LaNi2C4 (I41/amd)

LaNi2C4 was built from LaNi2O4 (I41/a; itself a constructed crystal) by replacing O by C.

How was it computed?
r2SCAN: meta-GGA DFT (our DFT code), gave the structure
HSE06: hybrid DFT (our DFT code), relaxed for itself

Computing times, on virtual CPUs of a shared AMD EPYC server
Method | k-points | One run
r2SCAN (our DFT code) | 8×8×8 | 69 s on 1 CPU
r2SCAN (our DFT code, second run) | 8×8×8 | 63 s on 1 CPU
rMS-RPBEl (VASP) | 8×8×8 | not given
HSE06 (our DFT code) | 8×8×8 | 85 s on 12 CPUs
PBEsol+DMFT (w2dynamics) | 8×8×8 | not given
One run is the wall time to compute the 14-atom cell from scratch, at fixed geometry with those k-points, plus any analysis of its bands, orbitals and charges, which differs between methods. DMFT's k-points and times are for primitive cells, which can have fewer atoms, and one run covers its bands and all the iterations of its loop.

An atom moved by 0.8 Å as the cell relaxed, so its bonds may not be those that it was built with. The cell's proportions changed by 51% as it relaxed. A machine-learned potential finds that this structure, once disturbed, distorts and gains at least 183 meV per atom. The properties listed below are for a state with no moment on Ni. The formation energy's elemental references include diamond-cubic C. HSE06 tends to make a metal's bands too wide and its moments too large, so a GGA is often nearer to measurement. The density of states is a broadened average over interpolated bands, and can be 20% or more from the value at the Fermi level itself.

Where are the atoms?
The crystal is tetragonal (I41/amd). Its primitive cell in POSCAR format:
LaNi2C4
1.0
-2.5155 2.5155 6.2281
2.5155 -2.5155 6.2281
2.5155 2.5155 -6.2281
C Ni La
8 4 2
Direct
0.6786 0.4706 0.208
0.0714 0.7794 0.292
0.2206 0.5126 0.292
0.5294 0.7374 0.208
0.2626 0.4706 0.792
0.4874 0.7794 0.708
0.2206 0.9286 0.708
0.5294 0.3214 0.792
0.875 0.625 0.25
0.375 0.625 0.25
0.375 0.625 0.75
0.375 0.125 0.75
0.75 0.25 0.5
0 0 0

What does the calculation predict?
Method | Formation energy (eV/atom) | Volume per atom (Å³) | Density of states within 0.4 eV of E_F (states/eV per atom)
r2SCAN | 0.585 | 11.26 | 0.35
HSE06 | 0.679 | 11.22 | 0.22

It has no band gap in r2SCAN, and the states at the Fermi level are mainly Ni d and C p. It has none in HSE06 either. The hybrid HSE12s in our DFT code has no result, as its electronic state failed the program's own checks. Dynamical mean-field theory (PBEsol+DMFT in w2dynamics; U = 8.9 eV and J = 0.93 eV on Ni d; no 4f states) describes the paramagnet at 600 K. Such results depend on U and J. The paramagnet is a Fermi liquid. It has a mass enhancement of 1.1 and no large unscreened d moment.

What is known of its stability?
At 0 K, r2SCAN finds it unstable against strain. In r2SCAN it is unstable against its elements.